Relaxed structures: P-6m2 TaN(10-11) on Fm-3m LaN(100)

5 cells of TaN(10-11) on 4 of LaN(100), with [10-1-2] along [011]; the film is strained by +2.1% and −2.6% in the plane and +0.5% along its normal. The learned potential PET-MAD placed the film on the substrate, for up to three pairs of terminations. DFT then relaxed up to 6 Å on each side of the interface, with the rest of the substrate held and the rest of the film rigid, and the same atoms of each slab alone.

The interface (36 La, 71 N and 35 Ta atoms), relaxed in r2SCAN+rVV10:
142
Lattice="-7.4812 0 0 -3.7406 -7.4812 0 0 0 48" pbc="T T F"
La -11.22 -7.479 6.577
La -7.479 -7.479 6.577
La -7.479 -3.738 6.577
La -3.738 -3.738 6.577
N -9.358 -5.624 6.67
N -5.617 -5.624 6.67
N -5.617 -1.883 6.67
N -1.877 -1.883 6.67
N -7.485 -7.478 9.022
N -3.744 -7.478 9.022
N -7.485 -3.738 9.022
N -3.744 -3.738 9.022
La -9.349 -5.611 9.104
La -5.608 -5.611 9.104
La -5.608 -1.87 9.104
La -1.868 -1.87 9.104
N -9.351 -5.611 11.698
N -5.611 -5.611 11.698
La -7.481 -3.741 11.698
La -3.741 -3.741 11.698
N -5.611 -1.87 11.698
N -1.87 -1.87 11.698
La -3.741 0 11.698
La 0 0 11.698
La -9.351 -5.611 14.343
La -5.611 -5.611 14.343
N -7.481 -3.741 14.343
N -3.741 -3.741 14.343
La -5.611 -1.87 14.343
La -1.87 -1.87 14.343
N -3.741 0 14.343
N 0 0 14.343
N -9.351 -5.611 16.988
N -5.611 -5.611 16.988
La -7.481 -3.741 16.988
La -3.741 -3.741 16.988
N -5.611 -1.87 16.988
N -1.87 -1.87 16.988
La -3.741 0 16.988
La 0 0 16.988
La -9.351 -5.611 19.633
La -5.611 -5.611 19.633
N -7.481 -3.741 19.633
N -3.741 -3.741 19.633
La -5.611 -1.87 19.633
La -1.87 -1.87 19.633
N -3.741 0 19.633
N 0 0 19.633
N -9.351 -5.611 22.278
N -5.611 -5.611 22.278
La -7.481 -3.741 22.278
La -3.741 -3.741 22.278
N -5.611 -1.87 22.278
N -1.87 -1.87 22.278
La -3.741 0 22.278
La 0 0 22.278
La -9.355 -5.628 24.764
La -1.875 -1.855 24.76
La -5.614 -1.847 24.849
La -5.609 -5.633 24.852
N -7.591 -3.736 24.875
N -7.544 -7.464 24.981
N -3.719 -3.74 24.987
N -0.06 -0.015 24.979
La -7.465 -3.744 27.321
La -3.754 -3.737 27.357
La -7.461 -7.436 27.49
La -7.465 -0.048 27.49
N -5.59 -5.425 27.676
N -5.596 -2.063 27.678
N -9.23 -5.433 28.141
N -1.752 -2.054 28.141
Ta -5.654 -5.372 29.672
Ta -5.655 -2.117 29.673
Ta -9.38 -6.61 29.838
Ta -1.921 -3.746 29.806
Ta -1.903 -0.881 29.839
N -7.273 -3.744 30.086
N -7.259 -6.76 30.153
N -3.58 -5.216 30.201
N -3.58 -2.272 30.203
N -7.259 -0.728 30.153
Ta -4.037 -6.734 31.713
Ta -7.746 -5.23 31.697
Ta -4.057 -3.744 31.692
Ta -7.746 -2.256 31.696
Ta -4.037 -0.752 31.714
N -1.886 -3.744 32.023
N -9.37 -6.717 32.061
N -5.627 -5.243 32.055
N -5.627 -2.245 32.056
N -1.889 -0.771 32.061
Ta -6.142 -6.733 33.628
Ta -9.879 -5.239 33.622
Ta -6.139 -3.743 33.627
Ta -2.398 -2.248 33.622
Ta -6.142 -0.753 33.628
N -3.996 -6.734 33.945
N -7.734 -5.237 33.943
N -3.995 -3.744 33.939
N -7.735 -2.251 33.942
N -3.995 -0.753 33.945
Ta -8.255 -6.735 35.532
Ta -4.514 -5.239 35.532
Ta -8.255 -3.743 35.532
Ta -4.514 -2.247 35.532
Ta -0.773 -0.75 35.532
N -6.106 -6.735 35.856
N -9.847 -5.239 35.856
N -6.106 -3.743 35.856
N -2.365 -2.246 35.856
N -6.106 -0.75 35.856
Ta -10.364 -6.735 37.438
Ta -6.623 -5.239 37.438
Ta -2.883 -3.743 37.438
Ta -6.623 -2.247 37.438
Ta -2.883 -0.75 37.438
N -8.209 -6.736 37.734
N -4.468 -5.24 37.734
N -8.209 -3.744 37.734
N -4.468 -2.247 37.734
N -0.727 -0.751 37.734
Ta -4.987 -6.736 39.352
Ta -8.728 -5.24 39.352
Ta -4.987 -3.744 39.352
Ta -1.246 -2.247 39.352
Ta -4.987 -0.751 39.352
N -10.324 -6.737 39.658
N -6.584 -5.24 39.658
N -2.843 -3.744 39.658
N -6.584 -2.248 39.658
N -2.843 -0.752 39.658
Ta -7.157 -6.737 41.24
Ta -3.416 -5.241 41.24
Ta -7.157 -3.744 41.24
Ta -3.416 -2.248 41.24
Ta -7.157 -0.752 41.24
N -4.884 -6.736 41.496
N -8.624 -5.24 41.496
N -4.884 -3.744 41.496
N -1.143 -2.247 41.496
N -4.884 -0.751 41.496

The strained slab of P-6m2 TaN(10-11) alone (35 N and 35 Ta atoms), relaxed in r2SCAN+rVV10:
70
Lattice="-7.4812 0 0 -3.7406 -7.4812 0 0 0 25.6" pbc="T T F"
Ta -9.364 -6.737 6.942
Ta -5.623 -5.24 6.942
Ta -1.882 -3.744 6.942
Ta -5.623 -2.248 6.942
Ta -1.882 -0.752 6.942
N -7.285 -6.737 7.3
N -3.544 -5.241 7.3
N -7.285 -3.744 7.3
N -3.544 -2.248 7.3
N -7.285 -0.752 7.3
Ta -4.023 -6.736 8.825
Ta -7.764 -5.239 8.825
Ta -4.023 -3.743 8.825
Ta -7.764 -2.247 8.825
Ta -4.023 -0.751 8.825
N -9.365 -6.736 9.136
N -5.624 -5.24 9.136
N -1.884 -3.743 9.136
N -5.624 -2.247 9.136
N -1.884 -0.751 9.136
Ta -6.133 -6.735 10.741
Ta -9.874 -5.239 10.741
Ta -6.133 -3.742 10.741
Ta -2.393 -2.246 10.741
Ta -6.133 -0.75 10.741
N -3.989 -6.736 11.06
N -7.73 -5.239 11.06
N -3.989 -3.743 11.06
N -7.73 -2.247 11.06
N -3.989 -0.751 11.06
Ta -8.25 -6.734 12.647
Ta -4.51 -5.238 12.647
Ta -8.25 -3.742 12.647
Ta -4.51 -2.245 12.647
Ta -0.769 -0.749 12.647
N -6.101 -6.734 12.972
N -9.842 -5.238 12.972
N -6.101 -3.741 12.972
N -2.361 -2.245 12.972
N -6.102 -0.749 12.972
Ta -10.359 -6.734 14.554
Ta -6.619 -5.238 14.554
Ta -2.878 -3.742 14.554
Ta -6.619 -2.245 14.554
Ta -2.878 -0.749 14.554
N -8.204 -6.735 14.849
N -4.464 -5.239 14.849
N -8.204 -3.743 14.849
N -4.464 -2.246 14.849
N -0.723 -0.75 14.849
Ta -4.983 -6.735 16.468
Ta -8.723 -5.239 16.468
Ta -4.983 -3.743 16.468
Ta -1.242 -2.246 16.468
Ta -4.983 -0.75 16.468
N -10.32 -6.736 16.774
N -6.579 -5.239 16.774
N -2.839 -3.743 16.774
N -6.579 -2.247 16.774
N -2.839 -0.751 16.774
Ta -7.152 -6.736 18.356
Ta -3.412 -5.239 18.356
Ta -7.152 -3.743 18.356
Ta -3.412 -2.247 18.356
Ta -7.152 -0.751 18.356
N -4.879 -6.735 18.612
N -8.62 -5.239 18.612
N -4.879 -3.742 18.612
N -1.139 -2.246 18.612
N -4.879 -0.75 18.612
